Relaxed structures: P63/mmc WS2(0001) on Fd-3m Si(100)

9 cells of WS2(0001) on 5 of Si(100), with [1-100] along [001]; the film is strained by −1.0% and −4.7% in the plane and +2.1% along its normal. The learned potential PET-MAD placed the film on the substrate, for up to three pairs of terminations. DFT then relaxed up to 6 Å on each side of the interface, with the rest of the substrate held and the rest of the film rigid, and the same atoms of each slab alone.

The interface (10 H, 72 S, 85 Si and 36 W atoms), relaxed in r2SCAN+rVV10:
203
Lattice="3.8403 3.8403 0 -11.5209 7.6806 0 0 0 60.48" pbc="T T F"
H -1.918 1.659 6.732
H -5.758 5.5 6.732
H -1.917 5.5 6.732
H -9.598 9.34 6.732
H -5.758 9.34 6.732
H -1.926 3.691 7.882
H 1.915 3.691 7.882
H -9.606 7.531 7.882
H -5.766 7.531 7.882
H -1.926 7.531 7.882
Si -1.921 2.223 8.106
Si 1.92 2.223 8.106
Si -5.761 6.063 8.106
Si -1.921 6.063 8.106
Si -5.761 9.904 8.106
Si -0.001 1.895 9.397
Si -7.682 5.736 9.397
Si -3.842 5.736 9.397
Si -0.001 5.736 9.397
Si -7.682 9.576 9.397
Si -3.84 3.818 10.753
Si 0 3.818 10.753
Si -7.68 7.658 10.753
Si -3.84 7.658 10.753
Si -7.68 11.498 10.753
Si -5.761 3.842 12.109
Si -1.921 3.842 12.109
Si 1.92 3.842 12.109
Si -9.601 7.683 12.109
Si -5.761 7.683 12.109
Si -1.92 1.92 13.464
Si 1.92 1.92 13.464
Si -5.76 5.76 13.464
Si -1.92 5.76 13.464
Si -5.76 9.601 13.464
Si 0 1.92 14.822
Si -7.681 5.76 14.822
Si -3.84 5.76 14.822
Si 0 5.76 14.822
Si -7.681 9.601 14.822
Si 0 0 16.179
Si -3.84 3.84 16.179
Si 0 3.84 16.179
Si -7.681 7.681 16.179
Si -3.84 7.681 16.179
Si -5.76 3.84 17.537
Si -1.92 3.84 17.537
Si 1.92 3.84 17.537
Si -9.601 7.681 17.537
Si -5.76 7.681 17.537
Si -1.92 1.92 18.895
Si 1.92 1.92 18.895
Si -5.76 5.76 18.895
Si -1.92 5.76 18.895
Si -5.76 9.601 18.895
Si 0 1.92 20.253
Si -7.681 5.76 20.253
Si -3.84 5.76 20.253
Si 0 5.76 20.253
Si -7.681 9.601 20.253
Si 0 0 21.61
Si -3.84 3.84 21.61
Si 0 3.84 21.61
Si -7.681 7.681 21.61
Si -3.84 7.681 21.61
Si -5.76 3.84 22.968
Si -1.92 3.84 22.968
Si 1.92 3.84 22.968
Si -9.601 7.681 22.968
Si -5.76 7.681 22.968
Si -1.92 1.92 24.326
Si 1.92 1.92 24.326
Si -5.76 5.76 24.326
Si -1.92 5.76 24.326
Si -5.76 9.601 24.326
Si -7.679 9.628 25.626
Si -0.001 1.945 25.735
Si -3.841 5.728 25.681
Si -7.691 5.801 25.713
Si 0.002 5.813 25.66
Si -3.852 7.654 27.001
Si -7.68 7.794 27.048
Si -7.671 11.476 27.048
Si -3.825 3.828 27.109
Si -0.004 3.942 27.051
Si 1.926 3.895 28.415
Si -1.956 7.626 28.431
Si -9.588 7.696 28.427
Si -5.745 7.726 28.402
Si -1.888 3.986 28.476
Si -6.516 5.763 29.405
Si -1.198 2.001 29.512
Si 1.143 1.96 29.472
Si -2.947 5.828 29.555
Si -5.041 9.621 29.632
S -1.335 1.237 31.942
S 1.666 2.074 31.931
S -3.467 3.346 31.913
S -0.471 4.206 31.907
S -5.609 5.503 31.881
S -2.599 6.331 31.918
S -7.743 7.625 31.92
S -4.772 8.495 31.921
S -6.883 10.598 31.929
W -0.056 2.49 33.523
W -5.177 3.778 33.517
W -2.194 4.615 33.51
W 0.801 5.483 33.534
W -7.324 5.896 33.509
W -4.328 6.761 33.533
W -9.456 8.034 33.527
W -6.457 8.89 33.537
W 2.92 3.351 33.567
S -1.329 1.236 35.145
S 1.65 2.067 35.139
S -3.47 3.362 35.122
S -0.481 4.209 35.123
S -5.601 5.489 35.114
S -2.605 6.339 35.111
S -7.735 7.607 35.124
S -4.741 8.473 35.132
S -6.874 10.605 35.141
S -0.081 2.492 38.266
S 2.906 3.345 38.266
S -5.201 3.772 38.266
S -2.214 4.625 38.266
S 0.772 5.479 38.266
S -7.335 5.905 38.266
S -4.348 6.759 38.266
S -9.468 8.039 38.266
S -6.481 8.892 38.266
W -1.353 1.22 39.858
W 1.634 2.073 39.858
W -3.486 3.353 39.858
W -0.499 4.206 39.858
W -5.62 5.487 39.858
W -2.633 6.34 39.858
W -7.753 7.62 39.858
W -4.766 8.473 39.858
W -6.9 10.607 39.858
S -0.08 2.492 41.452
S 2.907 3.346 41.452
S -5.201 3.773 41.452
S -2.214 4.626 41.452
S 0.773 5.479 41.452
S -7.334 5.906 41.452
S -4.347 6.759 41.452
S -9.468 8.039 41.452
S -6.481 8.893 41.452
S -1.36 1.212 44.604
S 1.627 2.066 44.604
S -3.494 3.346 44.604
S -0.507 4.199 44.604
S -5.627 5.479 44.604
S -2.641 6.333 44.604
S -7.761 7.613 44.604
S -4.774 8.466 44.604
S -6.907 10.6 44.604
W -0.089 2.485 46.196
W 2.898 3.338 46.196
W -5.209 3.765 46.196
W -2.223 4.619 46.196
W 0.764 5.472 46.196
W -7.343 5.899 46.196
W -4.356 6.752 46.196
W -9.476 8.032 46.196
W -6.49 8.886 46.196
S -1.36 1.212 47.788
S 1.627 2.065 47.788
S -3.494 3.345 47.788
S -0.507 4.199 47.788
S -5.627 5.479 47.788
S -2.64 6.332 47.788
S -7.761 7.612 47.788
S -4.774 8.466 47.788
S -6.907 10.599 47.788
S -0.094 2.481 50.851
S 2.893 3.334 50.851
S -5.214 3.761 50.851
S -2.228 4.614 50.851
S 0.759 5.468 50.851
S -7.348 5.895 50.851
S -4.361 6.748 50.851
S -9.481 8.028 50.851
S -6.495 8.882 50.851
W -1.365 1.209 52.444
W 1.622 2.062 52.444
W -3.499 3.342 52.444
W -0.512 4.196 52.444
W -5.632 5.476 52.444
W -2.645 6.329 52.444
W -7.766 7.609 52.444
W -4.779 8.463 52.444
W -6.912 10.596 52.444
S -0.09 2.483 54.039
S 2.897 3.336 54.039
S -5.21 3.763 54.039
S -2.223 4.616 54.039
S 0.763 5.47 54.039
S -7.344 5.896 54.039
S -4.357 6.75 54.039
S -9.477 8.03 54.039
S -6.49 8.883 54.039

The strained slab of P63/mmc WS2(0001) alone (72 S and 36 W atoms), relaxed in r2SCAN+rVV10:
108
Lattice="3.8403 3.8403 0 -11.5209 7.6806 0 0 0 35.84" pbc="T T F"
S -1.407 1.384 6.911
S 1.58 2.237 6.91
S -3.54 3.517 6.911
S -0.553 4.37 6.911
S -5.674 5.651 6.911
S -2.686 6.504 6.911
S -7.807 7.784 6.911
S -4.82 8.638 6.911
S -6.954 10.771 6.911
W -0.135 2.657 8.504
W 2.852 3.51 8.504
W -5.255 3.937 8.504
W -2.269 4.79 8.504
W 0.718 5.644 8.504
W -7.389 6.071 8.504
W -4.402 6.924 8.504
W -9.523 8.204 8.504
W -6.536 9.058 8.504
S -1.405 1.386 10.097
S 1.581 2.239 10.097
S -3.539 3.519 10.097
S -0.552 4.373 10.097
S -5.673 5.653 10.097
S -2.686 6.506 10.097
S -7.807 7.787 10.097
S -4.82 8.641 10.097
S -6.953 10.773 10.097
S -0.143 2.649 13.157
S 2.844 3.503 13.157
S -5.264 3.929 13.157
S -2.277 4.783 13.157
S 0.71 5.636 13.157
S -7.397 6.063 13.157
S -4.41 6.916 13.157
S -9.531 8.196 13.157
S -6.544 9.05 13.157
W -1.415 1.377 14.749
W 1.572 2.23 14.749
W -3.549 3.511 14.749
W -0.562 4.364 14.749
W -5.682 5.644 14.749
W -2.695 6.497 14.749
W -7.816 7.778 14.749
W -4.829 8.631 14.749
W -6.962 10.764 14.749
S -0.143 2.65 16.343
S 2.844 3.503 16.343
S -5.263 3.93 16.343
S -2.276 4.784 16.343
S 0.711 5.637 16.343
S -7.397 6.064 16.343
S -4.41 6.917 16.343
S -9.53 8.197 16.343
S -6.543 9.05 16.343
S -1.423 1.37 19.495
S 1.564 2.223 19.495
S -3.556 3.503 19.495
S -0.57 4.357 19.495
S -5.69 5.637 19.495
S -2.703 6.49 19.495
S -7.823 7.77 19.495
S -4.837 8.624 19.495
S -6.97 10.757 19.495
W -0.152 2.643 21.087
W 2.835 3.496 21.087
W -5.272 3.923 21.087
W -2.285 4.776 21.087
W 0.702 5.629 21.087
W -7.405 6.056 21.087
W -4.419 6.91 21.087
W -9.539 8.19 21.087
W -6.552 9.043 21.087
S -1.423 1.369 22.679
S 1.564 2.223 22.679
S -3.556 3.503 22.679
S -0.569 4.356 22.679
S -5.69 5.636 22.679
S -2.703 6.49 22.679
S -7.823 7.77 22.679
S -4.836 8.623 22.679
S -6.97 10.757 22.679
S -0.157 2.639 25.742
S 2.83 3.492 25.742
S -5.277 3.919 25.742
S -2.29 4.772 25.742
S 0.697 5.625 25.742
S -7.41 6.052 25.742
S -4.423 6.906 25.742
S -9.544 8.186 25.742
S -6.557 9.039 25.742
W -1.428 1.366 27.335
W 1.559 2.22 27.335
W -3.561 3.5 27.335
W -0.574 4.353 27.335
W -5.695 5.633 27.335
W -2.708 6.487 27.335
W -7.828 7.767 27.335
W -4.841 8.62 27.335
W -6.975 10.754 27.335
S -0.152 2.64 28.93
S 2.834 3.494 28.93
S -5.273 3.921 28.93
S -2.286 4.774 28.93
S 0.701 5.627 28.93
S -7.406 6.054 28.93
S -4.419 6.907 28.93
S -9.54 8.188 28.93
S -6.553 9.041 28.93
